Relaxed surfaces of TiZr2O6 (P-1)

Miller indices refer to the conventional cell with roughly a = 5.6 Å, b = 5.9 Å, c = 8.1 Å, alpha = 103.7°, beta = 110.1°, gamma = 90.0°. A slab's termination, or an adsorbate's site, needn't be the most stable one. Unless it was free, the lattice is the bulk crystal's, which may come from another functional.

A (-213) slab (72 O, 12 Ti and 24 Zr atoms), relaxed in r2SCAN:
108
Lattice="11.0716 0 0 -4.1124 11.0249 0 0 0 25.0052" pbc="T T F"
O -0.934 4.849 7.326
O 7.851 6.139 7.285
O 0.509 1.184 7.431
O -2.287 8.69 7.425
O 6.501 9.926 7.436
O 3.199 0.234 7.52
O 9.283 2.378 7.451
O 3.779 10.874 7.522
O 4.961 7.134 7.582
O 0.648 7.516 7.552
Zr 0.305 3.216 7.692
O 6.187 3.382 7.695
O 2.167 3.955 7.721
Zr 8.058 4.074 7.66
Zr -1.194 6.904 7.694
Zr 6.752 7.893 7.712
Ti 9.541 0.466 7.785
Ti -2.548 10.617 7.781
Zr 3.949 0.498 9.411
Ti 5.68 3.21 9.438
Zr 1.222 7.768 9.43
O 1.026 9.851 9.371
Zr 3.019 10.6 9.404
O 5.955 1.277 9.465
O 3.787 2.535 9.491
Ti 2.676 4.145 9.454
O 4.581 4.801 9.525
Zr 4.413 6.855 9.459
O 3.211 8.541 9.506
O 9.229 0.324 9.575
O 0.566 3.351 9.584
O 7.769 4.081 9.551
O 2.41 6.065 9.565
O -0.921 6.986 9.617
O 6.527 7.717 9.64
O -2.232 10.72 9.577
O 6.202 3.379 11.416
O 2.188 3.909 11.42
O 0.604 7.667 11.441
O 3.588 0.283 11.507
O 5.005 7.092 11.466
O 3.403 10.736 11.495
Zr 9.523 0.436 11.627
O 9.283 2.493 11.563
Zr 0.186 3.248 11.612
Zr 8.133 4.206 11.596
O -0.944 5.003 11.591
O 7.924 6.248 11.619
Ti -1.214 6.906 11.618
Ti 6.837 7.815 11.63
O -2.298 8.491 11.597
Zr -2.501 10.524 11.64
O 0.431 1.179 11.696
O 6.57 9.729 11.65
O 2.401 6.18 13.309
Ti 4.046 0.453 13.387
O 5.98 1.111 13.386
O 3.776 2.356 13.414
Zr 5.771 3.153 13.409
Zr 2.646 4.111 13.393
O 4.62 4.866 13.443
Zr 4.381 6.923 13.378
Zr 1.22 7.86 13.365
O 3.221 8.655 13.355
O 1.017 9.893 13.409
Ti 2.954 10.569 13.375
O 8.898 0.267 13.539
O -0.756 7.076 13.498
O 6.388 7.648 13.51
O 0.643 3.45 13.586
O 7.701 3.98 13.589
O -1.884 10.717 13.564
O 3.753 0.373 15.388
O 0.422 1.294 15.44
O 2.266 4.008 15.421
O 4.674 7.035 15.43
O 0.952 7.664 15.429
O 3.264 10.667 15.365
Zr 9.491 0.504 15.546
O 9.322 2.558 15.48
O 6.134 3.278 15.454
O -0.955 4.824 15.515
O 7.948 6.082 15.541
O 6.58 9.843 15.499
Ti 0.156 3.214 15.551
Ti 8.224 4.149 15.567
Zr -1.117 6.861 15.594
Zr 6.772 7.784 15.601
O -2.307 8.533 15.634
Zr -2.503 10.616 15.575
Ti 4.363 6.893 17.22
Ti 1.268 7.767 17.224
Zr 4.026 0.455 17.312
Zr 5.845 3.285 17.345
O 0.665 3.404 17.284
O 7.716 3.977 17.31
Zr 2.527 4.143 17.313
Zr 3.039 10.491 17.293
O 8.943 0.225 17.423
O -0.367 7.125 17.486
O 6.012 7.51 17.483
O -1.929 10.868 17.454
O 4.62 4.981 17.555
O 2.322 6.175 17.574
O 3.29 8.458 17.569
O 1.006 9.694 17.58
O 6.052 1.22 17.721
O 3.766 2.51 17.679
